Relaxed point defects in SrBi2O4 (C2/m)

Each is one defect in a periodic cell, named by the atoms that it adds and removes. Nearby atoms may have rearranged, and its site needn't be the most stable one. Unless it was free, the lattice is the bulk crystal's, which may come from another functional.

Co in place of one Bi atom (Bi15CoO32Sr8, atomic moments summing to 1.9 μB), loosely relaxed in r2SCAN+rVV10:
56
Lattice="0.4813 -8.6559 -5.9718 -0.4813 -8.6559 5.9718 -9.1273 -2.164 -6.1495" pbc="T T T"
Sr -3.909 -8.652 -7.595
Bi -7.114 -15.163 -7.261
Bi -7.09 -10.823 -7.261
Bi -7.117 -6.453 -7.26
O -5.072 -10.819 -6.98
O -1.285 -8.93 -7.005
O -5.106 -6.522 -6.999
O -7.324 -12.989 -6.585
O -7.335 -8.655 -6.61
O -7.116 -4.326 -6.536
O -1.182 -10.821 -5.389
O -7.476 -15.151 -5.105
O -3.561 -12.957 -5.087
O -7.461 -10.822 -5.111
O -3.558 -8.684 -5.091
O -7.487 -6.493 -5.113
O -7.455 -2.158 -5.11
Bi -1.539 -8.678 -4.824
Bi -7.811 -17.325 -4.493
Sr -4.74 -15.166 -4.523
Bi -7.861 -12.991 -4.497
Sr -4.792 -10.82 -4.491
Bi -7.845 -8.648 -4.518
Sr -4.742 -6.47 -4.541
Bi -7.787 -4.316 -4.499
O -5.958 -17.332 -3.604
O -6.032 -8.633 -3.556
O -5.959 -4.321 -3.552
O -6.046 -12.998 -3.537
O -3.144 -15.185 -2.589
O -3.109 -10.828 -2.604
O -3.143 -6.445 -2.601
O -2.911 -2.167 -2.638
Bi -1.316 -15.259 -1.678
Sr -4.396 -12.991 -1.662
Bi -1.259 -10.827 -1.725
Sr -4.364 -8.644 -1.677
Bi -1.318 -6.383 -1.683
Sr -4.391 -4.344 -1.613
Bi -7.578 -10.844 -1.289
Co -1.936 -2.166 -1.205
O -1.536 -13.048 -1.112
O -1.535 -8.597 -1.119
O -5.566 -10.782 -1.026
O -5.585 -6.507 -1
O -1.766 -4.056 -1.034
O -7.849 -8.662 -0.625
O -1.804 -10.821 0.342
O -1.851 -15.222 0.373
O -1.859 -6.418 0.365
O -3.971 -12.98 0.772
O -3.967 -8.66 0.775
Bi -1.965 -12.978 1.042
Bi -1.962 -8.663 1.037
Bi -2.022 -4.31 1.149
Sr -5.152 -10.822 1.443

Co in place of one Bi atom (Bi15CoO32Sr8, charge +2, atomic moments summing to 2 μB), loosely relaxed in r2SCAN+rVV10:
56
Lattice="0.4813 -8.6559 -5.9718 -0.4813 -8.6559 5.9718 -9.1273 -2.164 -6.1495" pbc="T T T"
Sr -4.001 -8.528 -7.563
Bi -6.958 -10.851 -7.375
Bi -7.146 -6.417 -7.303
Bi -7.135 -15.167 -7.247
O -4.928 -10.841 -7.099
O -1.374 -8.964 -6.977
O -5.145 -6.45 -6.964
O -7.169 -8.655 -6.69
O -7.19 -12.981 -6.598
O -7.14 -4.324 -6.52
O -1.344 -10.813 -5.379
O -7.349 -10.822 -5.207
O -7.625 -6.52 -5.163
O -7.486 -15.137 -5.102
O -3.553 -13.045 -5.129
O -3.626 -8.644 -5.082
O -7.559 -2.153 -5.097
Bi -1.61 -8.636 -4.789
Bi -7.753 -8.695 -4.648
Bi -7.872 -17.299 -4.48
Sr -4.774 -15.181 -4.502
Bi -7.824 -12.968 -4.526
Sr -4.724 -10.886 -4.55
Sr -4.737 -6.415 -4.521
Bi -7.845 -4.312 -4.501
O -6.013 -17.341 -3.591
O -5.978 -8.63 -3.609
O -6.033 -12.984 -3.53
O -6.035 -4.326 -3.525
O -3.172 -15.139 -2.566
O -3.115 -10.837 -2.606
O -3.114 -6.489 -2.571
Bi -1.347 -15.195 -1.655
Bi -1.267 -10.834 -1.722
Bi -1.276 -6.481 -1.676
Sr -4.429 -12.944 -1.61
Sr -4.35 -8.683 -1.634
Sr -4.436 -4.482 -1.6
Bi -7.629 -10.844 -1.269
Co -1.912 -2.159 -1.188
O -1.536 -13.043 -1.082
O -1.548 -8.614 -1.097
O -5.621 -10.753 -0.967
O -5.605 -6.586 -1.001
O -1.791 -3.994 -1.03
O -7.943 -8.663 -0.626
O -1.814 -10.825 0.341
O -1.937 -15.225 0.379
O -1.713 -6.414 0.402
O -3.955 -8.674 0.848
O -3.978 -12.922 0.861
Bi -1.964 -12.942 1.092
Bi -1.948 -8.716 1.087
Bi -2.033 -4.344 1.166
Sr -5.217 -10.799 1.469
O -2.918 -10.794 3.176

Co in place of one Bi atom (Bi15CoO32Sr8, charge +4, atomic moments summing to 3.7 μB), loosely relaxed in r2SCAN+rVV10:
56
Lattice="0.4813 -8.6559 -5.9718 -0.4813 -8.6559 5.9718 -9.1273 -2.164 -6.1495" pbc="T T T"
Sr -3.902 -8.574 -7.574
Bi -7.046 -6.637 -7.46
Bi -7.022 -15.101 -7.438
Bi -6.974 -10.875 -7.44
O -4.937 -10.888 -7.244
O -5.101 -6.468 -6.912
O -1.203 -8.972 -6.789
O -7.203 -12.983 -6.674
O -7.044 -8.684 -6.602
O -7.814 -6.449 -5.37
O -7.724 -2.234 -5.311
O -7.44 -15.112 -5.216
O -7.35 -10.852 -5.212
O -3.574 -12.905 -5.142
O -3.543 -8.733 -5.097
Bi -7.942 -4.345 -5.083
O -3.679 -4.229 -4.849
Bi -1.571 -8.533 -4.653
Bi -7.886 -17.199 -4.608
Sr -4.686 -15.206 -4.602
Bi -7.751 -12.986 -4.638
Sr -4.76 -10.78 -4.559
Bi -7.84 -8.74 -4.624
Sr -4.749 -6.585 -4.476
O -5.901 -13.021 -3.645
O -6.128 -17.283 -3.537
O -6.112 -8.6 -3.523
O -6.704 -4.371 -3.469
O -2.961 -6.531 -2.658
O -3.099 -15.177 -2.621
O -3.095 -10.81 -2.587
O -2.467 -2.116 -2.463
Sr -4.244 -4.39 -1.68
Bi -1.293 -10.866 -1.606
Sr -4.369 -8.712 -1.619
Bi -1.361 -15.108 -1.546
Sr -4.439 -12.955 -1.522
Bi -7.598 -10.679 -1.473
Bi -1.248 -6.564 -1.538
O -7.758 -12.989 -1.054
O -5.5 -6.45 -1.141
O -1.773 -13.023 -0.951
O -5.636 -10.81 -0.988
O -1.573 -8.642 -0.965
Co -1.651 -2.123 -1
O -1.743 -3.946 -0.833
O -7.662 -8.634 -0.636
O -2.035 -6.42 0.432
O -2.088 -15.198 0.455
O -1.769 -10.836 0.508
O -0.915 -2.154 0.796
O -4.028 -8.766 0.894
Bi -2.114 -12.957 1.249
Bi -2.025 -8.719 1.201
Bi -2.052 -4.42 1.28
Sr -5.415 -10.73 1.468

Co in place of one Bi atom (Bi15CoO32Sr8, charge -2, atomic moments summing to 3.6 μB), relaxed in r2SCAN+rVV10:
56
Lattice="0.4813 -8.6559 -5.9718 -0.4813 -8.6559 5.9718 -9.1273 -2.164 -6.1495" pbc="T T T"
Sr -3.869 -8.686 -7.633
Bi -7.144 -15.153 -7.235
Bi -7.154 -10.814 -7.232
Bi -7.157 -6.47 -7.237
O -5.122 -10.817 -6.973
O -5.127 -6.548 -7.001
O -7.45 -12.987 -6.557
O -7.446 -8.66 -6.565
O -7.161 -4.332 -6.511
O -1.121 -10.821 -5.428
O -3.51 -8.695 -5.15
O -7.47 -15.148 -5.071
O -3.516 -12.947 -5.148
O -7.471 -10.826 -5.063
O -7.488 -6.496 -5.081
O -7.472 -2.16 -5.085
Bi -1.479 -8.694 -4.893
Sr -4.732 -15.146 -4.526
Sr -4.769 -10.818 -4.505
Sr -4.73 -6.495 -4.543
Bi -7.828 -17.322 -4.425
Bi -7.869 -12.995 -4.426
Bi -7.852 -8.655 -4.425
Bi -7.808 -4.327 -4.441
O -5.929 -17.326 -3.614
O -5.985 -13.002 -3.579
O -5.959 -8.631 -3.595
O -5.936 -4.337 -3.556
O -3.069 -2.169 -2.709
O -3.146 -15.168 -2.582
O -3.145 -10.829 -2.581
O -3.133 -6.453 -2.596
Bi -1.284 -15.231 -1.682
Sr -4.395 -12.997 -1.667
Bi -1.269 -10.827 -1.729
Sr -4.351 -8.636 -1.678
Bi -1.277 -6.403 -1.68
Sr -4.345 -4.305 -1.655
Co -1.867 -2.164 -1.379
Bi -7.64 -10.841 -1.274
O -1.658 -17.409 -1.07
O -1.592 -13.001 -1.086
O -5.608 -10.773 -1.063
O -1.595 -8.643 -1.093
O -1.659 -4.232 -1.066
O -5.598 -6.486 -1.003
O -7.922 -8.658 -0.598
O -1.766 -15.155 0.408
O -1.766 -10.822 0.363
O -1.76 -6.484 0.41
O -3.997 -12.99 0.757
O -3.984 -8.646 0.768
Bi -1.982 -12.966 1.072
Bi -1.969 -8.678 1.07
Bi -1.965 -4.29 1.084
Sr -5.204 -10.82 1.414

Co in place of one Bi atom (Bi15CoO32Sr8, charge -1, atomic moments summing to 2.9 μB), loosely relaxed in r2SCAN+rVV10:
56
Lattice="0.4813 -8.6559 -5.9718 -0.4813 -8.6559 5.9718 -9.1273 -2.164 -6.1495" pbc="T T T"
Sr -3.86 -8.685 -7.624
Bi -7.109 -15.146 -7.261
Bi -7.112 -10.823 -7.259
Bi -7.116 -6.472 -7.263
O -5.101 -10.822 -6.964
O -5.106 -6.541 -6.985
O -7.373 -12.984 -6.579
O -7.361 -8.661 -6.596
O -7.132 -4.332 -6.54
O -1.16 -10.822 -5.422
O -7.477 -15.144 -5.105
O -3.523 -12.949 -5.131
O -7.465 -10.824 -5.1
O -3.517 -8.696 -5.132
O -7.486 -6.497 -5.116
O -7.482 -2.16 -5.116
Bi -1.489 -8.695 -4.88
Bi -7.827 -17.314 -4.496
Sr -4.714 -15.141 -4.516
Bi -7.871 -12.99 -4.483
Sr -4.751 -10.82 -4.495
Bi -7.851 -8.652 -4.499
Sr -4.71 -6.5 -4.53
Bi -7.818 -4.327 -4.499
O -5.983 -17.322 -3.584
O -6.012 -8.63 -3.572
O -6.036 -12.999 -3.55
O -5.992 -4.333 -3.535
O -3.053 -2.167 -2.718
O -3.147 -15.171 -2.572
O -3.157 -10.827 -2.569
O -3.142 -6.46 -2.581
Bi -1.301 -15.228 -1.657
Sr -4.388 -12.997 -1.652
Bi -1.293 -10.826 -1.711
Sr -4.357 -8.638 -1.664
Bi -1.295 -6.41 -1.662
Sr -4.338 -4.308 -1.649
Co -1.869 -2.165 -1.373
Bi -7.605 -10.844 -1.292
O -1.659 -17.404 -1.052
O -1.607 -12.998 -1.067
O -1.607 -8.646 -1.073
O -1.661 -4.239 -1.055
O -5.592 -10.784 -1.041
O -5.585 -6.48 -0.99
O -7.835 -8.655 -0.626
O -1.8 -15.152 0.424
O -1.804 -10.821 0.375
O -1.795 -6.489 0.419
O -4.011 -12.991 0.783
O -4.002 -8.646 0.788
Bi -1.998 -12.96 1.093
Bi -1.991 -8.682 1.09
Bi -1.977 -4.292 1.09
Sr -5.193 -10.82 1.431

Co in place of one Bi atom (Bi15CoO32Sr8, charge +1, atomic moments summing to 2.9 μB), loosely relaxed in r2SCAN+rVV10:
56
Lattice="0.4813 -8.6559 -5.9718 -0.4813 -8.6559 5.9718 -9.1273 -2.164 -6.1495" pbc="T T T"
Sr -3.958 -8.578 -7.589
Bi -7.118 -15.171 -7.268
Bi -7.036 -10.825 -7.29
Bi -7.132 -6.447 -7.264
O -5.002 -10.818 -7.037
O -1.346 -8.983 -6.997
O -5.118 -6.491 -6.99
O -7.259 -12.99 -6.6
O -7.292 -8.656 -6.624
O -7.149 -4.321 -6.538
O -1.144 -10.821 -5.391
O -7.476 -15.15 -5.115
O -3.571 -12.954 -5.103
O -7.401 -10.822 -5.141
O -3.57 -8.688 -5.106
O -7.513 -6.496 -5.122
O -7.469 -2.155 -5.105
Bi -1.573 -8.648 -4.797
Bi -7.828 -17.315 -4.491
Sr -4.756 -15.167 -4.519
Bi -7.833 -12.981 -4.52
Sr -4.796 -10.822 -4.504
Bi -7.828 -8.664 -4.534
Sr -4.755 -6.469 -4.534
Bi -7.801 -4.32 -4.495
O -5.97 -17.325 -3.607
O -6.022 -8.626 -3.564
O -5.965 -4.331 -3.558
O -6.029 -13.001 -3.543
O -2.713 -2.166 -2.68
O -3.129 -15.145 -2.598
O -3.078 -10.831 -2.623
O -3.114 -6.48 -2.614
Bi -1.311 -15.202 -1.669
Bi -1.241 -10.826 -1.712
Sr -4.379 -8.665 -1.666
Bi -1.304 -6.44 -1.669
Sr -4.419 -12.971 -1.646
Sr -4.442 -4.421 -1.603
Bi -7.602 -10.841 -1.288
Co -1.93 -2.166 -1.173
O -1.516 -13.049 -1.095
O -1.525 -8.595 -1.104
O -5.587 -10.779 -1.02
O -5.586 -6.543 -0.998
O -1.822 -4.001 -1.024
O -7.891 -8.664 -0.629
O -1.892 -15.234 0.37
O -1.805 -10.821 0.351
O -1.895 -6.406 0.367
O -3.967 -12.953 0.807
O -3.964 -8.687 0.812
Bi -1.961 -12.971 1.065
Bi -1.958 -8.673 1.06
Bi -2.053 -4.337 1.177
Sr -5.217 -10.823 1.431

Co in place of one Bi atom (Bi15CoO32Sr8, charge +3, atomic moments summing to 4.6 μB), loosely relaxed in r2SCAN+rVV10:
56
Lattice="0.4813 -8.6559 -5.9718 -0.4813 -8.6559 5.9718 -9.1273 -2.164 -6.1495" pbc="T T T"
Sr -4.19 -8.403 -7.557
Bi -6.983 -10.814 -7.377
Bi -7.165 -15.191 -7.314
O -4.927 -10.813 -7.254
Bi -7.316 -6.49 -7.284
O -0.871 -8.971 -6.857
O -5.321 -6.233 -6.932
O -7.103 -12.995 -6.676
O -8.177 -4.328 -6.687
O -7.084 -8.63 -6.623
O -7.623 -15.131 -5.187
O -3.525 -12.958 -5.204
O -7.278 -10.823 -5.221
O -1.085 -10.809 -5.214
O -3.504 -8.657 -5.231
O -7.674 -6.47 -5.154
O -7.633 -2.221 -5.089
Bi -1.531 -8.571 -4.782
Bi -7.731 -12.953 -4.615
Sr -4.665 -10.786 -4.607
Bi -7.759 -8.699 -4.561
Bi -7.947 -17.269 -4.502
Sr -4.69 -15.221 -4.547
Sr -4.736 -6.457 -4.524
Bi -8.019 -4.368 -4.455
O -5.886 -13.033 -3.681
O -6.09 -4.385 -3.667
O -6.087 -17.264 -3.633
O -5.958 -8.599 -3.606
O -3.159 -6.456 -2.567
O -3.217 -15.203 -2.524
O -3.196 -10.81 -2.542
Bi -1.35 -15.123 -1.684
Bi -1.302 -10.821 -1.746
Bi -1.339 -6.532 -1.652
Sr -4.404 -12.922 -1.605
Sr -4.457 -8.759 -1.601
Sr -4.548 -4.511 -1.621
Bi -7.853 -10.809 -1.276
O -1.656 -13.004 -1.096
O -1.631 -8.638 -1.089
O -5.83 -10.931 -0.981
O -5.651 -6.626 -0.988
Co -1.054 -2.158 -0.985
O -1.45 -3.983 -0.904
O -7.988 -8.683 -0.634
O -1.901 -15.192 0.359
O -1.564 -10.823 0.391
O -1.951 -6.436 0.374
O -3.963 -8.852 0.917
O -3.969 -12.808 0.951
Bi -1.936 -12.921 1.112
Bi -1.942 -8.73 1.103
Bi -2.018 -4.392 1.189
Sr -5.455 -10.822 1.445
O -1.429 -10.805 3.31
